Relaxed structures from a DFT study of Zr on Si's site next to a vacancy of O in SiO2 (P3221)

They can include metastable forms, forms that only their symmetry keeps from distorting, and reference structures, such as a clean host or a free molecule. Many lattices were held, and may come from another functional. Learned potentials proposed many of the starting structures, and made any amorphous part.

A supercell with the defect (95 O, 47 Si and 1 Zr atoms, charge +2), relaxed in r2SCAN:
143
Lattice="-12.2981 4.2602 0 -2.4596 -12.7805 0 7.3788 4.2602 10.8321" pbc="T T T"
Si -6.072 -10.478 0.022
Si -1.067 -2.002 0.053
Si -8.532 2.237 0.083
O -2.136 -6.149 0.357
O -11.927 -6.14 0.543
O -4.429 -1.902 0.533
O -4.595 -10.262 0.634
O -7.044 -6.031 0.602
O -9.453 -1.806 0.633
O -11.94 2.722 0.597
O -7.074 2.475 0.718
O -9.466 -6.948 1.042
O -11.97 -2.387 1.148
O -2.12 -10.983 1.19
O -4.577 -6.702 1.153
O -6.925 -2.448 1.192
O -4.592 1.788 1.196
O -9.543 1.829 1.289
O -1.931 -2.624 1.47
Si -1.196 -6.469 1.629
Si -10.919 -6.686 1.671
Si -3.582 -10.712 1.813
Si -6.051 -6.501 1.783
Si -8.417 -2.26 1.789
Si -11.002 2.178 1.821
Si -3.608 -2.232 1.873
Si -6.045 2.001 1.872
O 0.503 -3.418 2.307
O -11.49 -8.001 2.403
O -1.661 -7.772 2.438
O -8.871 -3.704 2.387
O -6.549 -7.873 2.471
O -4.083 -3.599 2.541
O -6.509 0.608 2.548
O -1.631 0.698 2.503
O -1.402 -5.164 2.598
Si -1.027 -3.632 2.713
O -10.789 -5.54 2.796
O -3.52 -9.564 2.947
O -6.024 -5.345 2.916
O -3.525 -1.019 2.9
O -8.406 -1.158 2.963
O 1.292 -1.029 3.035
O -5.978 3.147 3.011
Si -9.968 -4.313 3.37
Si -7.509 -8.474 3.626
Si -2.612 -8.397 3.583
Si -5.132 -4.221 3.631
Si -2.616 0.117 3.64
Si -9.96 4.311 3.64
Si -7.516 -0.007 3.661
O -10.995 -3.235 3.998
O -1.441 -3 4.102
O -8.472 -7.293 4.201
O -3.567 -7.274 4.225
O -6.07 -3.046 4.206
O -8.47 1.163 4.23
O -3.571 1.251 4.256
O 1.524 1.287 4.288
O -1.662 -9.001 4.755
O -9.27 -4.85 4.815
O -4.274 -4.827 4.844
O -1.737 -0.539 4.829
O -9.053 3.659 4.798
O -6.682 -0.625 4.91
O -4.161 3.732 4.853
Si -8.602 -6.248 5.407
Si -3.727 -6.221 5.437
Si -1.253 -1.983 5.371
Si -8.541 2.256 5.417
Si 1.308 2.411 5.418
Si -6.071 -2.013 5.456
Si -3.634 2.331 5.469
Zr 1.55 -7.65 5.921
O 0.275 -1.938 5.872
O -4.586 -1.782 6.031
O -7.188 -5.91 6.081
O -9.417 -1.971 6.1
O -7.097 2.503 6.09
O -2.167 2.534 6.115
O 2.783 2.799 6.097
O -2.325 -5.914 6.153
O -4.756 -6.814 6.532
O -2.159 -2.526 6.582
O 2.738 -2.527 6.555
O -4.634 1.783 6.615
O 0.327 1.872 6.58
O -7.16 6.02 6.561
O 0.067 -6.772 6.688
O -6.948 -2.65 6.676
Si 1.238 -2.359 7.113
Si -6.176 -6.502 7.211
Si -3.617 -2.283 7.233
Si 3.689 1.986 7.222
Si -1.378 -6.475 7.321
Si -8.403 -2.363 7.29
Si -6.104 1.977 7.25
Si -1.152 1.991 7.254
O 3.05 0.615 7.711
O 3.123 -8.024 7.829
O 0.755 -3.759 7.756
O -1.64 0.563 7.833
O -4.319 4.918 7.825
O -1.921 -7.88 7.883
O -4.152 -3.658 7.885
O -6.643 0.58 7.861
O 1.22 -1.19 8.248
O -6.045 -5.423 8.401
O -3.545 -1.154 8.384
O -6.048 3.072 8.45
O 3.774 3.08 8.42
O 3.929 -5.593 8.502
O -1.211 -5.405 8.51
O -1.109 3.005 8.515
Si 2.189 -0.088 8.909
Si -5.085 -4.292 9.041
Si -0.162 -4.274 8.986
Si -2.593 -0.015 9.017
Si 2.237 -8.576 9.121
Si -7.518 -0.07 9.052
Si -5.088 4.214 9.051
Si -0.201 4.191 9.123
O -1.017 -3.029 9.528
O 3.695 -3.289 9.63
O 1.37 -7.37 9.697
O -6.063 -3.169 9.674
O -3.519 1.147 9.653
O 1.349 1.066 9.659
O -6.009 5.32 9.835
O -1.134 5.264 9.876
O 3.209 -0.732 9.982
O 0.925 3.609 10.144
O -4.032 3.66 10.135
O -4.144 -4.943 10.189
O 0.777 -4.861 10.171
O -6.53 -0.606 10.214
O -1.692 -0.612 10.224
O 5.544 3.543 10.326
Si 3.716 -2.084 10.7
Si -6.051 -2.024 10.819
Si -1.112 -2.014 10.768
Si 1.409 2.215 10.789
Si -3.54 2.273 10.809
